Relaxed point defects in MgSb2S4 (Pnma)

Each is one defect in a periodic cell, named by the atoms that it adds and removes. Nearby atoms may have rearranged, and its site needn't be the most stable one. Unless it was free, the lattice is the bulk crystal's, which may come from another functional.

Sn in place of one Sb atom (Mg12S48Sb23Sn, charge -1), relaxed in r2SCAN:
84
Lattice="0 -11.4732 0 -11.6353 0 0 0 0 -14.7493" pbc="T T T"
S -3.17 -10.525 -14.662
S -3.248 -6.705 -14.639
S -3.245 -2.87 -14.636
Sb -9.856 -6.707 -14.01
Sb -9.856 -2.844 -14.008
Sn -9.874 -10.514 -13.759
S -0.534 -8.572 -13.316
S -0.552 -4.785 -13.346
S -0.534 -0.995 -13.315
Sb -5.3 -8.612 -12.982
Sb -5.269 -4.792 -12.996
Sb -5.302 -0.966 -12.982
Mg -2.076 -6.695 -12.357
Mg -2.072 -2.876 -12.356
Mg -2.069 -10.523 -12.349
S -6.657 -6.702 -12.051
S -6.658 -2.878 -12.052
S -6.665 -10.524 -12.037
S -3.523 -8.617 -11.354
S -3.523 -0.961 -11.354
S -3.518 -4.788 -11.347
S -9.345 -8.601 -10.722
S -9.343 -4.786 -10.736
S -9.344 -0.969 -10.721
S -0.855 -10.527 -10.048
S -0.864 -6.698 -10.039
S -0.862 -2.883 -10.037
Mg -7.908 -10.52 -9.776
Mg -7.903 -6.689 -9.778
Mg -7.902 -2.879 -9.78
Sb -11.134 -8.612 -9.112
Sb -11.124 -4.794 -9.116
Sb -11.133 -0.973 -9.113
S -6.351 -8.607 -8.76
S -6.348 -4.784 -8.755
S -6.35 -0.96 -8.759
Sb -4.144 -10.509 -8.198
Sb -4.14 -6.685 -8.195
Sb -4.139 -2.861 -8.194
S -9.016 -10.522 -7.46
S -9.009 -6.698 -7.456
S -9.01 -2.875 -7.46
S -2.632 -8.6 -7.288
S -2.63 -4.774 -7.282
S -2.631 -0.949 -7.289
Sb -7.5 -8.612 -6.553
Sb -7.5 -0.963 -6.554
Sb -7.497 -4.788 -6.548
S -5.293 -10.514 -5.996
S -5.292 -6.694 -5.995
S -5.292 -2.861 -5.995
Sb -0.518 -10.502 -5.619
Sb -0.518 -6.689 -5.637
Sb -0.517 -2.847 -5.637
Mg -3.734 -8.602 -4.961
Mg -3.732 -4.777 -4.957
Mg -3.734 -0.951 -4.963
S -10.786 -8.596 -4.697
S -10.788 -4.771 -4.723
S -10.786 -0.943 -4.698
S -2.304 -10.511 -4.004
S -2.293 -6.69 -4.014
S -2.293 -2.859 -4.014
S -8.155 -10.513 -3.396
S -8.136 -6.696 -3.421
S -8.136 -2.853 -3.418
S -5.004 -8.611 -2.714
S -4.991 -4.772 -2.74
S -5.002 -0.936 -2.716
Mg -9.552 -4.779 -2.451
Mg -9.582 -8.622 -2.383
Mg -9.585 -0.937 -2.385
Sb -6.367 -10.512 -1.772
Sb -6.362 -6.689 -1.781
Sb -6.357 -2.859 -1.782
S -11.095 -6.694 -1.407
S -11.095 -2.87 -1.405
S -11.157 -10.52 -1.348
Sb -1.604 -8.649 -0.783
Sb -1.601 -0.925 -0.785
Sb -1.769 -4.787 -0.746
S -8.349 -8.532 -0.161
S -8.377 -4.773 -0.164
S -8.354 -1.016 -0.159

Sn in place of one Sb atom (Mg12S48Sb23Sn, charge +1), loosely relaxed in r2SCAN:
84
Lattice="0 -11.4732 0 -11.6353 0 0 0 0 -14.7493" pbc="T T T"
S -3.195 -10.519 -14.694
S -8.583 -8.722 -14.741
S -3.124 -6.72 -14.586
S -3.105 -2.834 -14.597
Sn -10.294 -10.518 -14.318
Sb -9.963 -6.681 -13.9
Sb -9.971 -2.861 -13.895
S -0.414 -8.765 -13.447
S -0.406 -0.789 -13.447
S -0.52 -4.773 -13.322
Sb -5.28 -8.617 -12.994
Sb -5.337 -4.78 -12.99
Sb -5.28 -0.953 -12.994
Mg -2.082 -10.515 -12.337
Mg -2.117 -6.629 -12.259
Mg -2.126 -2.941 -12.253
S -6.68 -6.714 -12.087
S -6.677 -2.85 -12.074
S -6.602 -10.524 -12.032
S -3.471 -8.599 -11.393
S -3.467 -0.963 -11.393
S -3.582 -4.787 -11.328
S -9.333 -8.625 -10.782
S -9.323 -4.786 -10.772
S -9.334 -0.953 -10.776
S -0.84 -10.526 -10.071
S -0.826 -6.706 -10.071
S -0.828 -2.874 -10.069
Mg -7.895 -10.523 -9.791
Mg -7.897 -6.709 -9.794
Mg -7.901 -2.862 -9.788
Sb -11.099 -8.627 -9.139
Sb -11.098 -4.792 -9.141
Sb -11.1 -0.956 -9.137
S -6.338 -8.608 -8.764
S -6.343 -4.785 -8.763
S -6.336 -0.963 -8.762
Sb -4.119 -10.514 -8.153
Sb -4.128 -6.688 -8.14
Sb -4.132 -2.867 -8.143
S -9.023 -10.526 -7.482
S -9.031 -6.701 -7.491
S -9.03 -2.881 -7.482
S -2.603 -8.602 -7.254
S -2.616 -4.777 -7.251
S -2.607 -0.954 -7.255
Sb -7.512 -8.614 -6.582
Sb -7.526 -4.793 -6.584
Sb -7.513 -0.966 -6.581
S -5.3 -10.517 -5.97
S -5.294 -6.692 -5.952
S -5.296 -2.872 -5.954
Sb -0.522 -10.508 -5.629
Sb -0.523 -6.665 -5.614
Sb -0.518 -2.879 -5.611
Mg -3.74 -8.6 -4.956
Mg -3.743 -0.968 -4.958
Mg -3.736 -4.78 -4.935
S -10.772 -8.578 -4.736
S -10.776 -4.774 -4.659
S -10.771 -0.967 -4.727
S -2.305 -10.52 -3.996
S -2.29 -6.694 -3.964
S -2.287 -2.864 -3.962
S -8.071 -10.512 -3.355
S -8.09 -6.685 -3.346
S -8.082 -2.87 -3.325
S -4.927 -8.592 -2.648
S -4.94 -4.783 -2.593
S -4.928 -0.965 -2.649
Mg -9.544 -8.59 -2.463
Mg -9.54 -0.962 -2.458
Mg -9.546 -4.78 -2.383
S -11.249 -10.501 -1.767
Sb -6.3 -10.515 -1.724
Sb -6.326 -6.705 -1.712
Sb -6.308 -2.857 -1.701
S -11.102 -6.681 -1.365
S -11.106 -2.878 -1.365
Sb -1.73 -8.606 -0.894
Sb -1.718 -0.945 -0.9
Sb -1.618 -4.782 -0.801
S -8.443 -4.77 -0.041
S -8.574 -0.829 -0.001

Sn in place of one Sb atom (Mg12S48Sb23Sn, atomic moments summing to 0.7 μB), relaxed in r2SCAN:
84
Lattice="0 -11.4732 0 -11.6353 0 0 0 0 -14.7493" pbc="T T T"
S -3.171 -10.524 -14.678
S -3.192 -6.704 -14.621
S -3.187 -2.859 -14.624
Sn -10.034 -10.516 -13.996
Sb -9.908 -6.694 -13.96
Sb -9.912 -2.862 -13.964
S -0.494 -8.638 -13.361
S -0.521 -4.781 -13.353
S -0.491 -0.925 -13.362
Sb -5.288 -8.614 -12.99
Sb -5.276 -4.787 -12.993
Sb -5.291 -0.961 -12.986
Mg -2.084 -10.52 -12.338
Mg -2.063 -6.689 -12.325
Mg -2.062 -2.877 -12.324
S -6.651 -6.702 -12.064
S -6.651 -2.872 -12.061
S -6.642 -10.523 -12.043
S -3.502 -8.607 -11.367
S -3.511 -4.785 -11.354
S -3.501 -0.962 -11.368
S -9.345 -8.622 -10.776
S -9.337 -4.786 -10.766
S -9.343 -0.954 -10.77
S -0.854 -10.526 -10.06
S -0.848 -6.706 -10.052
S -0.846 -2.876 -10.051
Mg -7.903 -10.521 -9.793
Mg -7.903 -6.699 -9.802
Mg -7.905 -2.869 -9.799
Sb -11.112 -8.621 -9.133
Sb -11.108 -4.794 -9.133
Sb -11.113 -0.964 -9.132
S -6.35 -8.608 -8.774
S -6.347 -4.784 -8.776
S -6.347 -0.959 -8.772
Sb -4.135 -10.51 -8.186
Sb -4.134 -6.687 -8.182
Sb -4.135 -2.864 -8.185
S -9.022 -10.526 -7.478
S -9.024 -6.7 -7.488
S -9.025 -2.875 -7.486
S -2.623 -8.601 -7.279
S -2.623 -4.776 -7.28
S -2.625 -0.951 -7.28
Sb -7.511 -8.613 -6.581
Sb -7.51 -4.787 -6.584
Sb -7.509 -0.966 -6.578
S -5.303 -10.516 -5.993
S -5.299 -6.69 -5.989
S -5.298 -2.87 -5.99
Sb -0.527 -10.508 -5.615
Sb -0.53 -6.684 -5.622
Sb -0.528 -2.861 -5.622
Mg -3.743 -8.602 -4.967
Mg -3.739 -4.779 -4.962
Mg -3.745 -0.958 -4.968
S -10.793 -8.593 -4.699
S -10.79 -4.774 -4.701
S -10.792 -0.954 -4.698
S -2.314 -10.516 -3.995
S -2.306 -6.691 -3.995
S -2.305 -2.864 -3.995
S -8.13 -10.515 -3.375
S -8.121 -6.694 -3.393
S -8.118 -2.864 -3.385
S -4.977 -8.602 -2.69
S -4.974 -4.779 -2.676
S -4.979 -0.954 -2.69
Mg -9.569 -8.603 -2.413
Mg -9.562 -4.781 -2.426
Mg -9.57 -0.956 -2.411
Sb -6.344 -10.514 -1.758
Sb -6.353 -6.697 -1.758
Sb -6.347 -2.862 -1.754
S -11.181 -10.513 -1.481
S -11.09 -6.697 -1.391
S -11.094 -2.866 -1.394
Sb -1.652 -8.627 -0.826
Sb -1.724 -4.782 -0.775
Sb -1.646 -0.942 -0.83
S -8.431 -8.606 -0.08
S -8.408 -4.776 -0.107
S -8.433 -0.948 -0.079
